Relaxed structures from a DFT study of an O vacancy holding one H in amorphous InGaZnO4

They can include metastable forms and reference structures, such as a clean host or a free molecule. Learned potentials proposed many of the starting structures, and made any amorphous part.

A periodic cell (Ga24HIn24O95Zn24, charge +1), relaxed in r2SCAN:
168
Lattice="12.855 0 0 0 12.855 0 0 0 12.855" pbc="T T T"
O 5.554 7.426 0.205
O 8.327 7.48 0.473
In 2.94 7.986 0.545
O 11.356 8.932 0.46
O 0.911 8.07 0.596
O 2.97 10.136 0.779
Zn 4.837 10.758 0.893
In 7.864 11.53 0.925
Zn 7.873 3.342 1.027
O 0.906 3.828 1.002
Ga 5.703 0.705 1.122
O 0.522 11.291 1.119
Zn 11.273 10.844 1.191
Zn 0.297 0.487 1.347
In 5.191 5.685 1.343
O 11.19 6.069 1.347
Ga 6.724 8.482 1.29
Ga 9.971 1.03 1.366
In 11.75 4.123 1.439
Zn 2.566 2.941 1.477
O 9.863 2.873 1.685
Zn 12.274 7.558 1.766
O 11.382 12.827 1.845
O 4.126 1.583 1.936
O 6.86 1.927 1.931
Zn 9.417 6.578 1.87
O 6.024 11.975 2.046
O 6.675 4.497 2.092
O 3.557 6.828 2.111
O 7.925 9.764 2.191
O 5.291 9.351 2.27
O 8.844 12.829 2.432
O 3.799 4.207 2.573
In 1.384 10.177 2.63
O 1.284 1.4 2.784
O 6.376 6.999 2.908
O 10.588 10.506 3.098
In 5.463 2.949 3.202
O 9.995 7.778 3.33
O 0.256 8.458 3.29
O 9.016 5.202 3.373
Ga 3.049 5.6 3.447
Ga 9.173 9.379 3.474
In 3.041 0.76 3.595
O 11.832 3.784 3.576
Zn 4.709 8.039 3.601
Zn 7.72 0.952 3.678
Zn 9.861 3.321 3.72
O 1.286 5.99 3.687
In 6.292 10.663 3.683
Zn 10.607 12.348 3.733
Ga 7.189 5.558 3.796
O 2.777 9.206 3.786
O 0.27 11.124 4.216
Zn 11.861 9.557 4.266
O 4.132 12.064 4.33
H 6.288 1.618 4.369
Ga 1.706 7.758 4.369
O 11.038 1.165 4.547
In 0.068 1.893 4.502
Ga 0.074 4.923 4.585
O 8.613 2.368 4.744
O 4.017 2.14 4.782
O 6.251 4.266 4.816
O 3.565 6.824 4.79
In 9.961 6.412 4.901
O 8.085 9.706 4.914
O 6.924 12.291 4.932
O 5.351 9.373 5.103
Zn 3.652 10.364 5.147
O 1.064 3.559 5.321
O 7.862 6.615 5.443
O 11.946 6.155 5.462
In 5.244 0.507 5.709
O 10.99 8.894 5.836
O 1.028 0.613 5.862
Zn 4.709 3.682 5.903
Ga 0.704 11.687 5.912
O 9.967 11.862 5.898
O 1.338 8.023 6.143
Zn 8.118 11.379 6.103
In 6.947 8.444 6.199
Zn 10.357 1.005 6.382
O 2.301 10.926 6.404
In 7.656 2.885 6.467
O 9.741 5.03 6.563
O 3.429 4.751 6.713
Zn 12.362 7.738 6.659
Ga 10.743 10.462 6.793
O 5.673 2.285 6.935
Ga 1.869 3.824 7.015
In 3.87 6.78 6.989
Ga 8.146 5.775 7.187
Ga 2.045 9.342 7.23
O 8.626 1.195 7.332
O 5.926 6.947 7.29
O 12.44 10.987 7.27
O 11.754 1.891 7.502
Zn 11.433 5.251 7.544
O 3.874 8.99 7.519
O 7.171 10.254 7.529
O 4.685 12.633 7.58
O 0.561 4.87 7.73
Zn 0.757 1.15 7.81
O 2.385 2.284 7.879
O 7.46 4.289 8.05
O 8.414 7.33 8.146
In 5.132 10.693 8.211
O 11.747 7.079 8.319
O 9.892 10.034 8.355
In 4.343 1.853 8.511
O 2.803 6.799 8.792
O 1.213 9.162 8.808
Ga 8.585 1.132 9.143
Ga 11.447 2.741 9.098
Zn 6.695 7.249 9.081
In 10.111 8.024 9.2
Ga 8.278 10.614 9.175
O 0.951 12.531 9.176
O 11.318 4.565 9.435
In 0.995 6.013 9.406
In 12.641 10.548 9.501
Zn 2.72 12.06 9.594
O 6.945 1.69 9.824
O 4.73 3.486 9.849
In 3.102 8.631 9.811
O 3.796 10.578 9.844
O 9.841 2.239 9.856
O 6.506 11.16 9.864
O 8.942 12.291 9.886
O 0.064 2.146 10.052
In 6.801 3.832 10.085
O 5.389 8.205 10.132
O 4.089 0.639 10.211
O 8.362 9.177 10.436
O 6.667 5.918 10.581
O 11.351 9.104 10.597
O 1.855 4.513 10.682
O 11.752 12.032 10.806
In 6.079 0.041 10.912
Ga 0.233 0.458 10.859
Ga 11.242 5.547 11.024
O 9.811 6.72 11.038
O 12.739 6.652 11.101
Zn 6.414 9.536 11.052
Ga 3.542 4.006 11.155
O 1.005 9.777 11.279
Ga 5.057 6.758 11.384
Ga 10.049 12.349 11.4
O 3.258 7.418 11.485
O 1.934 12.45 11.626
Zn 9.777 2.865 11.697
In 0.63 3.264 11.83
Ga 3.289 0.817 11.916
Zn 8.17 6.022 11.891
Ga 12.685 8.412 11.9
O 8.129 3.979 11.996
O 11.376 4.024 12.124
In 9.64 8.852 12.119
O 4.582 5.077 12.226
O 2.944 2.561 12.279
O 9.875 1.034 12.388
O 0.18 1.326 12.521
Ga 1.651 10.874 12.546
O 7.118 0.317 12.646
O 9.633 11.025 12.679
O 4.573 12.655 12.704
O 6.533 10.038 12.844

A periodic cell (Ga24HIn24O95Zn24, charge +1), relaxed in HSE06:
168
Lattice="12.855 0 0 0 12.855 0 0 0 12.855" pbc="T T T"
O 5.646 7.385 0.193
O 11.358 8.937 0.437
O 8.36 7.499 0.466
O 0.871 7.942 0.514
In 2.872 7.965 0.528
O 2.956 10.097 0.783
Zn 4.83 10.74 0.893
In 7.859 11.532 0.922
Zn 7.855 3.341 1.022
O 0.895 3.804 0.996
Ga 5.702 0.695 1.135
Zn 11.264 10.839 1.19
O 0.543 11.29 1.161
Ga 6.745 8.502 1.26
Zn 0.291 0.496 1.365
Ga 9.963 1.027 1.36
Zn 2.599 2.988 1.445
In 11.75 4.125 1.435
In 5.21 5.703 1.35
O 11.191 6.058 1.394
O 9.869 2.869 1.677
Zn 12.277 7.562 1.749
O 11.374 12.824 1.83
O 4.126 1.6 1.931
O 6.845 1.925 1.94
Zn 9.423 6.592 1.879
O 6.017 11.964 2.05
O 6.664 4.49 2.091
O 3.559 6.841 2.075
O 7.932 9.773 2.188
O 5.32 9.343 2.26
O 8.836 12.831 2.419
O 3.801 4.228 2.573
In 1.392 10.238 2.698
O 1.261 1.359 2.838
O 6.356 6.974 2.932
O 10.584 10.506 3.098
In 5.465 2.962 3.2
O 0.284 8.486 3.258
O 9.001 5.206 3.382
Ga 3.044 5.63 3.418
O 9.981 7.783 3.351
Ga 9.171 9.385 3.478
In 3.055 0.795 3.576
O 11.833 3.78 3.562
Zn 4.716 8.05 3.592
Zn 7.719 0.952 3.682
Zn 9.854 3.324 3.713
O 1.286 6.001 3.683
In 6.306 10.653 3.674
Zn 10.622 12.353 3.724
Ga 7.182 5.554 3.813
O 2.776 9.23 3.796
Zn 11.861 9.548 4.25
O 0.254 11.131 4.26
O 4.097 12.096 4.335
H 6.285 1.641 4.402
Ga 1.708 7.774 4.369
In 0.067 1.884 4.537
O 11.045 1.162 4.557
Ga 0.065 4.925 4.558
O 4.021 2.155 4.769
O 8.609 2.373 4.754
O 6.24 4.263 4.81
O 3.547 6.845 4.769
In 9.957 6.4 4.893
O 8.071 9.699 4.908
O 6.905 12.283 4.925
O 5.355 9.387 5.09
Zn 3.656 10.386 5.154
O 1.025 3.567 5.34
O 11.944 6.167 5.422
O 7.87 6.612 5.462
In 5.234 0.513 5.695
O 11 8.924 5.827
O 0.989 0.611 5.912
Zn 4.704 3.684 5.905
O 9.958 11.857 5.919
Ga 0.695 11.688 5.954
O 1.33 8.043 6.14
Zn 8.107 11.371 6.093
In 6.935 8.441 6.19
Zn 10.354 1 6.391
O 2.292 10.92 6.412
In 7.632 2.858 6.466
O 9.769 5.035 6.549
Zn 12.348 7.735 6.638
O 3.414 4.771 6.68
Ga 10.745 10.464 6.806
O 5.653 2.283 6.945
Ga 1.864 3.841 7.01
In 3.86 6.789 6.962
Ga 8.192 5.76 7.187
Ga 2.045 9.342 7.243
O 8.618 1.204 7.344
O 5.894 6.971 7.262
O 12.435 10.98 7.314
O 11.744 1.885 7.521
O 3.877 9 7.512
O 7.151 10.247 7.527
Zn 11.447 5.265 7.557
O 4.692 12.638 7.561
Zn 0.755 1.161 7.842
O 0.581 4.892 7.759
O 2.387 2.308 7.883
O 7.469 4.279 8.029
O 8.396 7.301 8.164
In 5.141 10.714 8.203
O 11.686 7.101 8.281
O 9.853 10.017 8.333
In 4.326 1.843 8.512
O 2.831 6.801 8.781
O 1.263 9.191 8.845
Ga 8.586 1.126 9.149
Ga 11.432 2.726 9.108
Zn 6.66 7.202 9.052
In 10.088 8.029 9.189
Ga 8.274 10.616 9.174
O 0.966 12.532 9.205
O 11.284 4.543 9.415
In 1.07 5.982 9.433
In 12.659 10.545 9.523
Zn 2.727 12.036 9.634
O 6.956 1.687 9.842
In 3.166 8.621 9.786
O 3.828 10.567 9.833
O 9.836 2.224 9.87
O 4.74 3.465 9.857
O 6.513 11.179 9.861
O 8.95 12.287 9.882
O 0.048 2.142 10.07
In 6.805 3.821 10.066
O 5.41 8.189 10.138
O 4.101 0.635 10.218
O 8.372 9.194 10.443
O 6.659 5.887 10.568
O 11.344 9.101 10.573
O 1.875 4.492 10.71
O 11.751 12.035 10.806
In 6.085 0.046 10.917
Ga 0.236 0.45 10.867
Ga 11.242 5.541 10.979
O 12.734 6.644 11.027
O 9.82 6.718 11.026
Zn 6.429 9.542 11.036
Ga 3.567 3.99 11.17
O 0.963 9.796 11.313
Ga 5.076 6.754 11.396
Ga 10.049 12.348 11.398
O 3.295 7.45 11.487
O 1.954 12.429 11.643
Zn 9.777 2.869 11.703
In 0.624 3.255 11.833
Ga 3.296 0.806 11.921
Zn 8.174 6.028 11.869
Ga 12.667 8.396 11.863
O 8.126 3.977 11.993
O 11.388 4.039 12.114
In 9.648 8.859 12.109
O 4.571 5.088 12.239
O 2.971 2.551 12.282
O 9.875 1.03 12.387
O 0.228 1.314 12.523
Ga 1.643 10.868 12.575
O 7.106 0.307 12.652
O 9.623 11.028 12.676
O 4.575 12.655 12.716
O 6.533 10.042 12.836
